Relaxed surfaces of Ba2MgSeO6 (Fm-3m)

Miller indices refer to the conventional cell with roughly a = 8.0 Å. A slab's termination, or an adsorbate's site, needn't be the most stable one. Unless it was free, the lattice is the bulk crystal's, which may come from another functional.

A (311) slab (20 Ba, 10 Mg, 60 O and 10 Se atoms), relaxed in r2SCAN:
100
Lattice="5.6339 0 0 0 18.6857 0 0 0 27.8116" pbc="T T F"
Se 0 2.375 7.718
O 0.767 12.37 8.31
O 4.867 12.37 8.31
O 1.369 3.1 8.406
O 4.265 3.1 8.406
Ba 0 16.934 8.486
O 0 0.913 8.625
Ba 2.817 7.813 8.625
O 0 7.606 8.735
O 2.817 17.024 8.651
Mg 2.817 4.356 9.292
Mg 0 13.783 9.375
O 2.817 10.029 9.638
Ba 0 10.242 9.561
Ba 2.817 0.848 9.673
O 1.494 15.074 9.693
O 4.14 15.074 9.693
O 1.336 5.646 9.779
O 4.298 5.646 9.779
Se 2.817 16.191 10.215
Se 0 6.803 10.285
Ba 2.817 12.538 10.361
O 1.464 17.437 10.778
O 4.17 17.437 10.778
Ba 0 3.493 10.94
O 1.295 7.929 10.932
O 4.339 7.929 10.932
O 2.817 3.308 11.014
O 0 12.752 11.081
Mg 2.817 9.388 11.471
Mg 0 18.584 11.708
O 2.817 15.466 11.856
O 1.511 1.36 12.045
O 4.123 1.36 12.045
O 0 5.94 12
Ba 2.817 5.99 12.144
O 1.284 10.788 12.112
O 4.35 10.788 12.112
Ba 0 15.306 12.146
Se 2.817 2.52 12.669
Se 0 11.942 12.665
O 1.526 3.676 13.224
O 4.108 3.676 13.224
Ba 0 8.517 13.256
O 1.298 13.097 13.272
O 4.335 13.097 13.272
Ba 2.817 17.788 13.354
O 2.817 8.489 13.533
O 0 17.757 13.486
Mg 0 5.096 13.906
Mg 2.817 14.439 13.906
O 2.817 1.703 14.279
O 0 11.121 14.326
Ba 2.817 11.09 14.458
O 1.298 15.781 14.54
O 4.335 15.781 14.54
Ba 0 1.675 14.555
O 1.526 6.516 14.588
O 4.108 6.516 14.588
Se 2.817 7.673 15.142
Se 0 16.936 15.146
Ba 2.817 4.202 15.668
Ba 0 13.572 15.665
O 1.284 18.09 15.699
O 4.35 18.09 15.699
O 0 4.252 15.811
O 1.511 8.833 15.767
O 4.123 8.833 15.767
O 2.817 13.412 15.956
Mg 0 10.294 16.104
Mg 2.817 0.805 16.34
O 0 16.126 16.731
O 2.817 6.884 16.798
O 1.295 2.264 16.879
O 4.339 2.264 16.879
Ba 0 6.699 16.872
O 1.464 11.441 17.034
O 4.17 11.441 17.034
Se 0 3.389 17.526
Ba 2.817 16.34 17.451
Se 2.817 12.687 17.597
O 1.336 4.546 18.033
O 4.298 4.546 18.033
Ba 2.817 9.344 18.138
O 1.494 13.804 18.119
O 4.14 13.804 18.119
O 2.817 0.164 18.174
Ba 0 18.635 18.25
Mg 0 15.095 18.437
Mg 2.817 5.836 18.519
O 0 2.586 19.076
Ba 2.817 2.379 19.187
O 0 9.279 19.186
O 2.817 11.854 19.161
Ba 0 11.943 19.325
O 1.369 7.092 19.406
O 4.265 7.092 19.406
O 0.767 16.508 19.501
O 4.867 16.508 19.501
Se 0 7.818 20.094

A (311) slab (10 Ba, 5 Mg, 30 O and 5 Se atoms), relaxed in r2SCAN with the first 20 atoms held:
50
Lattice="5.6339 0 0 -2.817 9.3428 0 0 0 27.2594" pbc="T T F"
O 2.817 6.863 11.407
O 1.295 2.226 11.6
O 4.339 2.226 11.6
Ba 0 6.795 11.552
Se 0 3.397 12.152
O -1.295 4.569 12.705
O 1.295 4.569 12.705
Ba 0 0 12.753
O 0 9.274 12.898
Mg 2.817 5.945 13.354
O 0 2.616 13.809
Ba 2.817 2.548 13.954
O -1.295 7.322 14.003
O 1.295 7.322 14.003
Se 0 8.493 14.555
O 1.522 0.322 15.107
O 4.112 0.322 15.107
Ba 0 5.096 15.155
O 2.817 5.028 15.3
Mg 0 1.699 15.756
O -0.714 3.884 7.662
O 0.714 3.884 7.662
Ba 0 8.672 8.038
O 2.817 8.478 8.184
Mg 0 5.328 8.805
O 2.817 1.592 9.086
Ba 0 1.691 9.087
O -1.502 6.509 9.209
O 1.502 6.509 9.209
Se 2.817 7.657 9.739
Ba 2.817 4.112 10.072
O -1.513 8.806 10.356
O 1.513 8.806 10.356
O 0 4.171 10.505
Mg 2.817 0.849 10.9
Ba 2.817 7.508 16.276
O 0 7.736 16.253
O 1.421 2.933 16.559
O 4.213 2.933 16.559
Se 2.817 4.219 17.137
Ba 2.817 0.884 17.532
O -1.438 5.392 17.622
O 1.438 5.392 17.622
Mg 0 6.783 17.996
O 0 0.784 18.318
O 2.817 3.406 18.727
Ba 0 3.491 18.764
O -1.448 7.997 18.883
O 1.448 7.997 18.883
Se 2.817 8.813 19.441

A (210) slab (12 Ba, 6 Mg, 36 O and 6 Se atoms), relaxed in r2SCAN:
60
Lattice="7.9676 0 0 -3.9838 8.908 0 0 0 26.6332" pbc="T T F"
O 1.009 6.361 7.848
Ba 6 1.099 8.077
O 1.809 7.331 8.692
O -0.233 2.719 8.862
O -2.052 7.037 8.892
Se 4.197 7.159 8.927
O 4.026 2.637 9.066
Mg -0.135 7.313 9.116
Ba 1.839 4.287 9.414
O 3.961 8.719 9.589
Ba -1.928 4.348 9.804
O 3.965 0.201 9.852
O 3.932 6.203 10.348
Mg 0.101 1.793 10.56
Se 3.942 1.812 10.639
O 5.8 1.741 10.679
O 2.15 1.834 10.71
O 0.013 6.169 10.796
O 4 3.447 11.485
Ba 1.969 8.025 11.544
O 0.021 3.745 11.613
Ba -1.968 8.078 11.622
O 3.961 0.959 12.312
Mg 3.942 5.265 12.418
O -1.832 5.365 12.396
Se 0.02 5.352 12.424
O 1.836 5.372 12.424
O 0.005 0.789 12.554
Ba 1.987 2.695 13.328
Ba 5.981 2.65 13.305
O 0 7.007 13.262
O 3.984 7.246 13.371
O -0.005 4.556 14.079
Mg 4.026 0.08 14.215
O -2.152 8.888 14.237
O 2.147 8.881 14.209
Se 3.964 8.901 14.209
O 4.007 4.386 14.321
O -0.021 1.6 15.02
Ba -2.016 6.175 15.012
O 3.967 1.898 15.148
Ba 2.015 6.228 15.089
O 3.97 8.084 15.837
O 5.818 3.511 15.923
Se 4.026 3.533 15.994
O 2.168 3.604 15.955
Mg -0.101 3.552 16.073
O 0.052 8.05 16.285
Ba 1.928 0.997 16.829
O 4.003 5.144 16.782
O 0.022 5.534 17.044
Ba 6.128 1.058 17.219
Mg 4.119 6.94 17.517
O 3.941 2.708 17.567
Se -0.214 7.094 17.706
O -1.932 7.216 17.741
O 0.233 2.625 17.771
O 2.175 6.922 17.941
Ba 1.967 4.246 18.556
O 2.975 7.892 18.786

A (100) slab (6 Ba, 3 Mg, 18 O and 3 Se atoms), relaxed in r2SCAN with the first 10 atoms held:
30
Lattice="5.6339 0 0 0 5.6339 0 0 0 25.9199" pbc="T T F"
O 2.817 2.817 11.884
Ba 2.817 0 12.044
Ba 0 2.817 12.044
O 0 0 12.205
Se 0 0 14.036
O 1.295 1.295 14.036
O 4.339 1.295 14.036
Mg 2.817 2.817 14.036
O 1.295 4.339 14.036
O 4.339 4.339 14.036
O 0 0 7.958
Ba 2.817 0 8.104
Ba 0 2.817 8.104
O 2.817 2.817 8.221
Mg 0 0 9.962
O 1.526 1.526 10.031
O 4.108 1.526 10.031
Se 2.817 2.817 10.044
O 1.526 4.108 10.031
O 4.108 4.108 10.031
O 0 0 15.904
Ba 2.817 0 16.066
Ba 0 2.817 16.066
O 2.817 2.817 16.07
Se 2.817 2.817 17.819
Mg 0 0 18.005
O 1.567 1.567 18.003
O 4.067 1.567 18.003
O 1.567 4.067 18.003
O 4.067 4.067 18.003

A (111) slab (12 Ba, 6 Mg, 36 O and 6 Se atoms), relaxed in r2SCAN:
60
Lattice="5.6339 0 0 0 9.7583 0 0 0 29.6003" pbc="T T F"
Mg 0 0.025 8.506
O 1.538 0.883 9.034
O 4.096 0.883 9.034
Ba 0 3.432 9.025
O 0 8.036 9.1
Ba 2.817 7.955 9.083
O 2.817 3.083 9.161
O 1.269 5.806 9.225
O 4.365 5.806 9.225
Se 2.817 1.65 10.114
Se 0 6.501 10.189
O 2.817 0.122 11.137
O 1.486 2.347 11.214
O 4.148 2.347 11.214
Ba 2.817 4.858 11.278
O 0 5.008 11.307
O 1.293 7.316 11.265
O 4.341 7.316 11.265
Ba 0 0.015 11.462
Mg 0 3.278 12.478
Mg 2.817 8.093 12.517
Ba 2.817 1.644 13.619
Ba 0 6.49 13.646
O 1.525 4.126 13.745
O 4.109 4.126 13.745
O 2.817 6.375 13.741
O 1.301 9.017 13.744
O 4.333 9.017 13.744
O 0 1.497 13.754
Se 0 0 14.8
Se 2.817 4.879 14.8
O 0 8.261 15.847
O 1.301 0.742 15.856
O 4.333 0.742 15.856
O 2.817 3.383 15.859
O 1.525 5.632 15.855
O 4.109 5.632 15.855
Ba 0 3.268 15.955
Ba 2.817 8.114 15.981
Mg 2.817 1.665 17.083
Mg 0 6.48 17.122
Ba 0 9.743 18.138
O 1.293 2.442 18.335
O 4.341 2.442 18.335
O 0 4.751 18.293
Ba 2.817 4.9 18.322
O 1.486 7.411 18.386
O 4.148 7.411 18.386
O 2.817 9.636 18.463
Se 0 3.257 19.411
Se 2.817 8.108 19.487
O 1.269 3.953 20.375
O 4.365 3.953 20.375
O 2.817 6.675 20.439
O 0 1.722 20.5
Ba 2.817 1.804 20.517
Ba 0 6.326 20.576
O 1.538 8.875 20.567
O 4.096 8.875 20.567
Mg 0 9.733 21.094
